Relaxed surfaces of Ag4Bi2O5 (Pnna)

Miller indices refer to the conventional cell with roughly a = 14.3 Å, b = 5.7 Å, c = 8.8 Å. A slab's termination, or an adsorbate's site, needn't be the most stable one. Unless it was free, the lattice is the bulk crystal's, which may come from another functional.

A (101) slab (16 Ag, 8 Bi and 20 O atoms), relaxed in r2SCAN with the first 20 atoms held:
44
Lattice="5.8357 0 0 0 16.7419 0 0 0 21.5079" pbc="T T F"
Bi 2.895 5.526 9.294
Bi 0.023 13.897 9.294
O 2.918 7.886 9.361
O 0 16.257 9.361
O 2.605 3.433 10.138
O 0.313 11.804 10.138
Ag 5.771 2.934 10.283
Ag 2.982 11.305 10.283
Ag 1.459 0.391 10.739
Ag 1.459 8.762 10.739
Ag 4.377 0.342 10.769
Ag 4.377 8.713 10.769
Ag 0.064 6.17 11.225
Ag 2.854 14.541 11.225
O 3.231 5.672 11.37
O 5.523 14.043 11.37
O 2.918 1.218 12.147
O 0 9.589 12.147
Bi 2.941 3.578 12.214
Bi 5.813 11.949 12.214
O 3.821 0.548 7.374
O 4.933 8.919 7.374
Bi 0.072 0.528 7.456
Bi 2.846 8.899 7.456
O 0.457 2.286 8.335
O 2.461 10.657 8.335
Ag 5.809 7.333 8.414
Ag 2.944 15.704 8.414
Ag 3.031 1.946 8.739
Ag 5.723 10.317 8.739
O 0.824 5.654 9.308
O 2.094 14.025 9.308
O 5.012 3.451 12.2
O 3.742 11.822 12.2
Ag 2.805 7.158 12.768
Ag 0.113 15.529 12.768
Ag 0.027 1.771 13.093
Ag 2.891 10.142 13.093
O 5.379 6.818 13.173
O 3.374 15.189 13.173
O 0.903 0.185 14.134
Bi 2.99 0.205 14.052
O 2.015 8.556 14.134
Bi 5.764 8.576 14.052

A (101) slab with H added as an adsorbate (16 Ag, 8 Bi, 1 H and 20 O atoms, net moment 1 μB), relaxed in r2SCAN with the first 24 atoms held:
45
Lattice="5.8357 0 0 0 16.7419 0 0 0 21.5079" pbc="T T F"
O 3.821 0.548 6.124
O 4.933 8.919 6.124
Bi 0.072 0.528 6.206
Bi 2.846 8.899 6.206
O 0.457 2.286 7.085
O 2.461 10.657 7.085
Ag 5.809 7.333 7.164
Ag 2.944 15.704 7.164
Ag 3.031 1.946 7.489
Ag 5.723 10.317 7.489
Bi 2.895 5.526 8.044
Bi 0.023 13.897 8.044
O 0.824 5.654 8.058
O 2.918 7.886 8.111
O 2.094 14.025 8.058
O 0 16.257 8.111
O 2.605 3.433 8.888
O 0.313 11.804 8.888
Ag 5.771 2.934 9.033
Ag 2.982 11.305 9.033
Ag 4.377 0.342 9.519
Ag 1.459 0.391 9.489
Ag 4.377 8.713 9.519
Ag 1.459 8.762 9.489
O 3.299 5.74 10.066
Ag 0.106 6.195 10.086
O 5.531 14.078 10.084
Ag 2.825 14.568 10.07
O 5.069 3.584 10.935
O 5.808 9.669 10.927
O 3.694 11.91 10.936
Bi 5.77 12.031 10.944
O 2.765 1.319 11.044
Bi 3.007 3.698 10.95
Ag 2.805 7.192 11.505
Ag 0.071 15.656 11.529
Ag 0.049 1.665 11.646
Ag 2.87 10.199 11.815
O 5.331 6.906 11.992
O 3.412 15.182 12.014
Bi 3.361 0.283 12.8
Bi 5.765 8.675 12.829
O 2.015 8.6 12.865
O 1.153 0.165 13.244
H 0.939 0.026 14.176

A (101) slab with H added as an adsorbate (16 Ag, 8 Bi, 1 H and 20 O atoms, net moment 1 μB), relaxed in r2SCAN with the first 24 atoms held:
45
Lattice="5.8357 0 0 0 16.7419 0 0 0 21.5079" pbc="T T F"
O 3.821 0.548 6.124
O 4.933 8.919 6.124
Bi 0.072 0.528 6.206
Bi 2.846 8.899 6.206
O 0.457 2.286 7.085
O 2.461 10.657 7.085
Ag 5.809 7.333 7.164
Ag 2.944 15.704 7.164
Ag 3.031 1.946 7.489
Ag 5.723 10.317 7.489
Bi 2.895 5.526 8.044
Bi 0.023 13.897 8.044
O 0.824 5.654 8.058
O 2.918 7.886 8.111
O 2.094 14.025 8.058
O 0 16.257 8.111
O 2.605 3.433 8.888
O 0.313 11.804 8.888
Ag 5.771 2.934 9.033
Ag 2.982 11.305 9.033
Ag 4.377 0.342 9.519
Ag 1.459 0.391 9.489
Ag 4.377 8.713 9.519
Ag 1.459 8.762 9.489
O 3.323 5.701 10.104
Ag 5.806 6.278 10.06
O 5.411 14.109 10.059
Ag 2.809 14.568 10.08
O 2.954 1.295 10.935
Bi 2.984 3.639 10.938
O 3.709 11.892 10.939
O 5.067 3.542 10.964
Bi 5.774 12.064 10.952
O 0.071 9.69 11.2
Ag 2.767 7.203 11.484
Ag 0.112 15.548 11.494
Ag 0.052 1.818 11.819
Ag 2.98 10.094 11.795
O 3.413 15.264 11.993
O 5.478 6.845 12.321
Bi 2.986 0.288 12.836
O 0.9 0.212 12.859
H 5.677 6.137 12.948
O 2.14 8.542 13.042
Bi 0.103 8.809 13.079

A (101) slab with H added as an adsorbate (16 Ag, 8 Bi, 1 H and 20 O atoms, net moment 1 μB), relaxed in r2SCAN with the first 24 atoms held:
45
Lattice="5.8357 0 0 0 16.7419 0 0 0 21.5079" pbc="T T F"
O 3.821 0.548 6.124
O 4.933 8.919 6.124
Bi 0.072 0.528 6.206
Bi 2.846 8.899 6.206
O 0.457 2.286 7.085
O 2.461 10.657 7.085
Ag 5.809 7.333 7.164
Ag 2.944 15.704 7.164
Ag 3.031 1.946 7.489
Ag 5.723 10.317 7.489
Bi 2.895 5.526 8.044
Bi 0.023 13.897 8.044
O 0.824 5.654 8.058
O 2.918 7.886 8.111
O 2.094 14.025 8.058
O 0 16.257 8.111
O 2.605 3.433 8.888
O 0.313 11.804 8.888
Ag 5.771 2.934 9.033
Ag 2.982 11.305 9.033
Ag 4.377 0.342 9.519
Ag 1.459 0.391 9.489
Ag 4.377 8.713 9.519
Ag 1.459 8.762 9.489
O 3.536 5.672 10.037
O 5.407 14.087 10.057
Ag 2.809 14.578 10.078
Ag 5.786 6.161 10.237
H 1.382 7.09 10.626
O 2.956 1.316 10.939
Bi 3.025 3.646 10.938
O 3.65 11.9 10.947
Bi 5.727 12.023 10.945
O 5.102 3.508 10.967
O 5.734 9.706 10.958
Ag 0.13 15.525 11.486
Ag 2.88 7.172 11.56
Ag 0.072 1.788 11.83
Ag 2.801 10.207 11.845
O 3.453 15.287 11.97
O 5.019 7.038 12.213
Bi 3.005 0.293 12.837
O 0.924 0.18 12.854
O 1.928 8.63 12.916
Bi 5.692 8.81 12.919

A (101) slab (16 Ag, 8 Bi and 20 O atoms), relaxed in r2SCAN with the first 24 atoms held:
44
Lattice="5.8357 0 0 0 16.7419 0 0 0 21.5079" pbc="T T F"
O 3.821 0.548 6.124
O 4.933 8.919 6.124
Bi 0.072 0.528 6.206
Bi 2.846 8.899 6.206
O 0.457 2.286 7.085
O 2.461 10.657 7.085
Ag 5.809 7.333 7.164
Ag 2.944 15.704 7.164
Ag 3.031 1.946 7.489
Ag 5.723 10.317 7.489
Bi 2.895 5.526 8.044
Bi 0.023 13.897 8.044
O 0.824 5.654 8.058
O 2.918 7.886 8.111
O 2.094 14.025 8.058
O 0 16.257 8.111
O 2.605 3.433 8.888
O 0.313 11.804 8.888
Ag 5.771 2.934 9.033
Ag 2.982 11.305 9.033
Ag 4.377 0.342 9.519
Ag 1.459 0.391 9.489
Ag 4.377 8.713 9.519
Ag 1.459 8.762 9.489
O 3.328 5.707 10.065
Ag 0.112 6.205 10.076
O 5.423 14.078 10.065
Ag 2.806 14.577 10.077
O 2.943 1.302 10.934
O 5.066 3.512 10.945
Bi 2.994 3.648 10.945
O 5.808 9.672 10.933
O 3.686 11.883 10.946
Bi 5.758 12.019 10.945
Ag 2.801 7.16 11.489
Ag 0.112 15.531 11.49
Ag 0.044 1.799 11.818
Ag 2.87 10.17 11.817
O 5.328 6.901 11.977
O 3.421 15.272 11.98
Bi 2.981 0.289 12.833
Bi 5.768 8.66 12.832
O 0.898 0.195 12.852
O 2.016 8.567 12.851

A (101) slab (16 Ag, 8 Bi and 20 O atoms), relaxed in HSE06+D4 with the first 24 atoms held:
44
Lattice="5.8357 0 0 0 16.7419 0 0 0 21.5079" pbc="T T F"
O 3.821 0.548 6.124
O 4.933 8.919 6.124
Bi 0.072 0.528 6.206
Bi 2.846 8.899 6.206
O 0.457 2.286 7.085
O 2.461 10.657 7.085
Ag 5.809 7.333 7.164
Ag 2.944 15.704 7.164
Ag 3.031 1.946 7.489
Ag 5.723 10.317 7.489
Bi 2.895 5.526 8.044
Bi 0.023 13.897 8.044
O 0.824 5.654 8.058
O 2.918 7.886 8.111
O 2.094 14.025 8.058
O 0 16.257 8.111
O 2.605 3.433 8.888
O 0.313 11.804 8.888
Ag 5.771 2.934 9.033
Ag 2.982 11.305 9.033
Ag 4.377 0.342 9.519
Ag 1.459 0.391 9.489
Ag 4.377 8.713 9.519
Ag 1.459 8.762 9.489
O 3.29 5.694 10.057
Ag 0.112 6.172 10.061
O 5.464 14.065 10.057
Ag 2.806 14.543 10.061
O 2.938 1.3 10.905
O 5.039 3.499 10.929
Bi 2.988 3.643 10.919
O 5.816 9.67 10.905
O 3.714 11.87 10.929
Bi 5.765 12.014 10.919
Ag 2.825 7.141 11.507
Ag 0.093 15.512 11.507
Ag 0.039 1.834 11.842
Ag 2.879 10.205 11.842
O 5.356 6.911 11.943
O 3.397 15.282 11.943
O 0.904 0.211 12.813
Bi 2.968 0.29 12.782
O 2.014 8.582 12.813
Bi 5.786 8.661 12.782

A (101) slab with H added as an adsorbate (16 Ag, 8 Bi, 1 H and 20 O atoms, net moment 1 μB), relaxed in HSE06+D4 with the first 24 atoms held:
45
Lattice="5.8357 0 0 0 16.7419 0 0 0 21.5079" pbc="T T F"
O 3.821 0.548 6.124
O 4.933 8.919 6.124
Bi 0.072 0.528 6.206
Bi 2.846 8.899 6.206
O 0.457 2.286 7.085
O 2.461 10.657 7.085
Ag 5.809 7.333 7.164
Ag 2.944 15.704 7.164
Ag 3.031 1.946 7.489
Ag 5.723 10.317 7.489
Bi 2.895 5.526 8.044
Bi 0.023 13.897 8.044
O 0.824 5.654 8.058
O 2.918 7.886 8.111
O 2.094 14.025 8.058
O 0 16.257 8.111
O 2.605 3.433 8.888
O 0.313 11.804 8.888
Ag 5.771 2.934 9.033
Ag 2.982 11.305 9.033
Ag 4.377 0.342 9.519
Ag 1.459 0.391 9.489
Ag 4.377 8.713 9.519
Ag 1.459 8.762 9.489
Ag 5.781 6.272 10.044
O 5.445 14.106 10.048
O 3.275 5.68 10.102
Ag 2.809 14.534 10.063
O 2.943 1.283 10.909
O 5.034 3.527 10.946
Bi 2.972 3.63 10.913
O 3.774 11.858 10.915
Bi 5.816 12.071 10.926
O 0.208 9.731 11.244
Ag 2.866 7.19 11.5
Ag 0.085 15.532 11.512
Ag 0.035 1.848 11.838
Ag 3.071 10.136 11.852
O 3.362 15.26 11.97
O 5.669 6.837 12.349
O 0.891 0.229 12.827
Bi 2.959 0.28 12.787
H 5.819 6.145 13.002
O 2.278 8.557 13.029
Bi 0.251 8.802 13.067

A (101) slab with H added as an adsorbate (16 Ag, 8 Bi, 1 H and 20 O atoms, net moment 1 μB), relaxed in HSE06+D4 with the first 24 atoms held:
45
Lattice="5.8357 0 0 0 16.7419 0 0 0 21.5079" pbc="T T F"
O 3.821 0.548 6.124
O 4.933 8.919 6.124
Bi 0.072 0.528 6.206
Bi 2.846 8.899 6.206
O 0.457 2.286 7.085
O 2.461 10.657 7.085
Ag 5.809 7.333 7.164
Ag 2.944 15.704 7.164
Ag 3.031 1.946 7.489
Ag 5.723 10.317 7.489
Bi 2.895 5.526 8.044
Bi 0.023 13.897 8.044
O 0.824 5.654 8.058
O 2.918 7.886 8.111
O 2.094 14.025 8.058
O 0 16.257 8.111
O 2.605 3.433 8.888
O 0.313 11.804 8.888
Ag 5.771 2.934 9.033
Ag 2.982 11.305 9.033
Ag 4.377 0.342 9.519
Ag 1.459 0.391 9.489
Ag 4.377 8.713 9.519
Ag 1.459 8.762 9.489
O 3.266 5.726 10.058
Ag 0.109 6.162 10.073
O 5.567 14.065 10.076
Ag 2.81 14.536 10.06
O 5.038 3.559 10.921
Bi 2.998 3.694 10.923
O 5.816 9.661 10.898
O 3.723 11.895 10.92
Bi 5.778 12.028 10.916
O 2.768 1.311 11.022
Ag 2.835 7.173 11.525
Ag 0.022 15.656 11.529
Ag 0.042 1.689 11.676
Ag 2.88 10.232 11.838
O 5.372 6.908 11.966
O 3.332 15.181 12.003
Bi 3.319 0.275 12.76
O 2.017 8.616 12.829
Bi 5.786 8.674 12.78
O 1.147 0.246 13.26
H 0.943 0.16 14.195
